Relaxed structures: Pnnm CuSe2(010) on R-3c Ga2O3(10-11)

5 cells of CuSe2(010) on 4 of Ga2O3(10-11), with [100] along [1-210]; the film is strained by +0.6% and −0.4% in the plane and +0.2% along its normal. The learned potential PET-MAD placed the film on the substrate, for up to three pairs of terminations. DFT then relaxed up to 6 Å on each side of the interface, with the rest of the substrate held and the rest of the film rigid, and the same atoms of each slab alone.

The interface (20 Cu, 72 Ga, 108 O and 40 Se atoms), relaxed in r2SCAN+rVV10:
240
Lattice="4.9855 0 0 0 18.7982 0 0 0 44.8" pbc="T T F"
O 1.039 4.528 6.941
O 3.531 9.228 6.941
O 1.039 13.927 6.941
O 3.531 18.627 6.941
Ga 2.547 3.928 7.684
Ga 0.054 8.627 7.684
Ga 2.547 13.327 7.684
Ga 0.054 18.026 7.684
O 3.785 2.564 7.793
O 1.293 7.264 7.793
O 3.785 11.963 7.793
O 1.293 16.663 7.793
Ga 2.792 0.969 8.148
Ga 0.299 5.668 8.148
Ga 2.792 10.368 8.148
Ga 0.299 15.068 8.148
O 0.962 0.725 8.432
O 3.454 5.424 8.432
O 0.962 10.124 8.432
O 3.454 14.823 8.432
O 1.707 3.15 9.247
O 4.2 7.849 9.247
O 1.707 12.549 9.247
O 4.2 17.248 9.247
Ga 0.027 2.318 9.346
Ga 2.52 7.018 9.346
Ga 0.027 11.717 9.346
Ga 2.52 16.417 9.346
O 3.581 0.952 9.911
O 1.088 5.652 9.911
O 3.581 10.351 9.911
O 1.088 15.051 9.911
Ga 2.489 4.293 10.495
Ga 4.981 8.993 10.495
Ga 2.489 13.693 10.495
Ga 4.981 18.392 10.495
O 4.247 3.575 10.687
O 1.755 8.275 10.687
O 4.247 12.974 10.687
O 1.755 17.674 10.687
O 0.776 1.322 11.154
O 3.269 6.022 11.154
O 0.776 10.722 11.154
O 3.269 15.421 11.154
Ga 2.5 0.604 11.509
Ga 0.008 5.304 11.509
Ga 2.5 10.003 11.509
Ga 0.008 14.703 11.509
O 1.485 3.942 12.03
O 3.978 8.642 12.03
O 1.485 13.341 12.03
O 3.978 18.041 12.03
Ga 0 2.582 12.404
Ga 2.493 7.282 12.404
Ga 0 11.981 12.404
Ga 2.493 16.681 12.404
O 3.249 1.837 12.779
O 0.756 6.537 12.779
O 3.249 11.236 12.779
O 0.756 15.936 12.779
O 4.229 4.328 13.218
O 1.736 9.028 13.218
O 4.229 13.727 13.218
O 1.736 18.427 13.218
Ga 2.493 3.583 13.594
Ga 0 8.283 13.594
Ga 2.493 12.982 13.594
Ga 0 17.682 13.594
O 0.98 2.238 14.026
O 3.473 6.938 14.026
O 0.98 11.638 14.026
O 3.473 16.337 14.026
Ga 2.493 0.894 14.459
Ga 0 5.593 14.459
Ga 2.493 10.293 14.459
Ga 0 14.992 14.459
O 4.229 0.149 14.834
O 1.736 4.848 14.834
O 4.229 9.548 14.834
O 1.736 14.247 14.834
O 3.249 2.64 15.273
O 0.756 7.339 15.273
O 3.249 12.039 15.273
O 0.756 16.738 15.273
Ga 0 1.895 15.649
Ga 2.493 6.594 15.649
Ga 0 11.294 15.649
Ga 2.493 15.993 15.649
O 1.513 0.55 16.081
O 4.005 5.249 16.081
O 1.513 9.949 16.081
O 4.005 14.648 16.081
Ga 2.493 3.905 16.514
Ga 0 8.604 16.514
Ga 2.493 13.304 16.514
Ga 0 18.003 16.514
O 0.756 3.159 16.889
O 3.249 7.859 16.889
O 0.756 12.559 16.889
O 3.249 17.258 16.889
O 4.229 0.951 17.328
O 1.736 5.65 17.328
O 4.229 10.35 17.328
O 1.736 15.05 17.328
Ga 2.493 0.206 17.704
Ga 0 4.905 17.704
Ga 2.493 9.605 17.704
Ga 0 14.305 17.704
O 3.473 3.561 18.136
O 0.98 8.26 18.136
O 3.473 12.96 18.136
O 0.98 17.659 18.136
Ga 0 2.216 18.569
Ga 2.493 6.915 18.569
Ga 0 11.615 18.569
Ga 2.493 16.315 18.569
O 1.736 1.471 18.944
O 4.229 6.17 18.944
O 1.736 10.87 18.944
O 4.229 15.569 18.944
O 0.756 3.962 19.383
O 3.249 8.661 19.383
O 0.756 13.361 19.383
O 3.249 18.06 19.383
Ga 2.494 3.212 19.771
Ga 4.983 7.914 19.766
Ga 2.492 12.62 19.767
Ga 0.001 17.317 19.77
O 3.989 1.868 20.142
O 1.484 6.561 20.134
O 3.986 11.259 20.157
O 1.502 15.964 20.154
Ga 2.492 0.503 20.628
Ga 0.005 5.189 20.645
Ga 2.486 9.904 20.637
Ga 4.981 14.613 20.627
O 3.268 4.478 21.007
O 0.762 9.175 21.019
O 3.27 13.858 21.018
O 0.776 18.568 21.006
O 1.744 2.241 21.464
O 4.239 6.926 21.478
O 1.738 11.621 21.471
O 4.237 16.333 21.466
Ga 4.98 1.493 21.698
Ga 2.483 6.196 21.664
Ga 4.971 10.91 21.721
Ga 2.483 15.618 21.734
O 3.548 0.166 22.2
O 1.08 4.861 22.24
O 3.546 9.545 22.244
O 1.058 14.257 22.201
Ga 2.512 3.451 22.81
Ga 0.013 8.179 22.788
Ga 2.515 12.879 22.775
Ga 0.028 17.563 22.798
O 1.72 7.392 22.908
O 4.204 2.661 22.951
O 4.167 12.013 23.019
O 1.706 16.749 23.012
O 0.906 0.422 23.628
O 3.415 14.508 23.634
O 3.438 5.078 23.693
O 0.887 9.805 23.715
Ga 2.727 0.086 23.915
Ga 0.26 14.183 23.913
Ga 0.272 4.769 23.981
Ga 2.71 9.48 23.951
O 1.328 12.639 24.286
O 3.804 17.376 24.302
O 1.306 3.216 24.356
Ga 2.553 6.558 24.444
O 3.781 7.929 24.365
Ga 0.039 1.846 24.53
Ga 0.043 11.282 24.604
Ga 2.611 15.922 24.642
O 3.408 1.268 25.15
O 1.027 5.969 25.14
O 0.946 15.326 25.161
O 3.44 10.547 25.252
Se 4.084 15.71 26.747
Se 0.208 8.191 26.911
Se 0.142 0.67 27.108
Se 4.851 4.337 27.136
Se 0.043 12.025 27.165
Cu 3.592 10.031 27.392
Cu 3.725 6.37 27.905
Cu 3.583 2.506 27.991
Cu 3.565 13.79 28.065
Cu 3.662 17.7 28.063
Se 2.03 4.413 28.189
Se 2.15 8.251 28.237
Se 2.106 11.889 28.313
Se 2.181 15.765 28.371
Se 2.068 0.691 28.519
Se 4.678 6.35 30.213
Se 4.679 10.058 30.199
Se 4.659 2.578 30.283
Se 4.751 13.85 30.258
Se 4.759 17.575 30.281
Cu 1.222 4.455 30.918
Cu 1.259 11.925 30.908
Cu 1.262 0.693 30.97
Cu 1.219 8.228 30.964
Cu 1.321 15.713 31.047
Se 2.768 6.338 31.57
Se 2.807 10.061 31.588
Se 2.839 13.812 31.622
Se 2.771 2.61 31.652
Se 2.855 17.59 31.656
Se 0.312 0.68 33.377
Se 0.312 4.439 33.377
Se 0.312 8.199 33.377
Se 0.312 11.959 33.377
Se 0.312 15.718 33.377
Cu 3.762 2.563 34.104
Cu 3.762 6.323 34.104
Cu 3.762 10.083 34.104
Cu 3.762 13.842 34.104
Cu 3.762 17.602 34.104
Se 2.216 0.683 34.738
Se 2.216 4.443 34.738
Se 2.216 8.203 34.738
Se 2.216 11.962 34.738
Se 2.216 15.722 34.738
Se 4.629 2.561 36.654
Se 4.629 6.321 36.654
Se 4.629 10.081 36.654
Se 4.629 13.84 36.654
Se 4.629 17.6 36.654
Cu 1.297 0.682 37.02
Cu 1.297 4.442 37.02
Cu 1.297 8.202 37.02
Cu 1.297 11.961 37.02
Cu 1.297 15.721 37.02
Se 2.65 2.563 37.927
Se 2.65 6.322 37.927
Se 2.65 10.082 37.927
Se 2.65 13.842 37.927
Se 2.65 17.601 37.927

The strained slab of Pnnm CuSe2(010) alone (20 Cu and 40 Se atoms), relaxed in r2SCAN+rVV10:
60
Lattice="4.9855 0 0 0 18.7982 0 0 0 24" pbc="T T F"
Se 0.18 0.69 6.563
Se 0.181 4.45 6.563
Se 0.181 8.21 6.563
Se 0.181 11.969 6.563
Se 0.181 15.729 6.562
Cu 3.806 2.57 7.47
Cu 3.807 6.33 7.47
Cu 3.807 10.09 7.47
Cu 3.808 13.849 7.47
Cu 3.806 17.609 7.47
Se 2.188 0.69 7.811
Se 2.188 4.45 7.811
Se 2.189 8.21 7.812
Se 2.189 11.969 7.811
Se 2.188 15.729 7.811
Se 4.742 2.57 9.762
Se 4.743 6.329 9.762
Se 4.743 10.089 9.762
Se 4.743 13.848 9.762
Se 4.743 17.608 9.762
Cu 1.295 0.69 10.441
Cu 1.295 4.449 10.442
Cu 1.296 8.209 10.441
Cu 1.295 11.969 10.442
Cu 1.295 15.729 10.442
Se 2.831 2.57 11.114
Se 2.832 6.329 11.114
Se 2.832 10.089 11.114
Se 2.832 13.849 11.114
Se 2.833 17.608 11.114
Se 0.338 0.687 12.861
Se 0.338 4.447 12.861
Se 0.338 8.207 12.861
Se 0.338 11.966 12.861
Se 0.338 15.726 12.861
Cu 3.788 2.571 13.588
Cu 3.788 6.331 13.588
Cu 3.788 10.09 13.588
Cu 3.788 13.85 13.588
Cu 3.788 17.61 13.588
Se 2.242 0.691 14.222
Se 2.242 4.451 14.222
Se 2.242 8.21 14.222
Se 2.242 11.97 14.222
Se 2.242 15.729 14.222
Se 4.655 2.569 16.138
Se 4.655 6.329 16.138
Se 4.655 10.088 16.138
Se 4.655 13.848 16.138
Se 4.655 17.608 16.138
Cu 1.323 0.69 16.505
Cu 1.323 4.45 16.505
Cu 1.323 8.209 16.505
Cu 1.323 11.969 16.505
Cu 1.323 15.729 16.505
Se 2.676 2.57 17.412
Se 2.676 6.33 17.412
Se 2.676 10.09 17.412
Se 2.676 13.849 17.412
Se 2.676 17.609 17.412
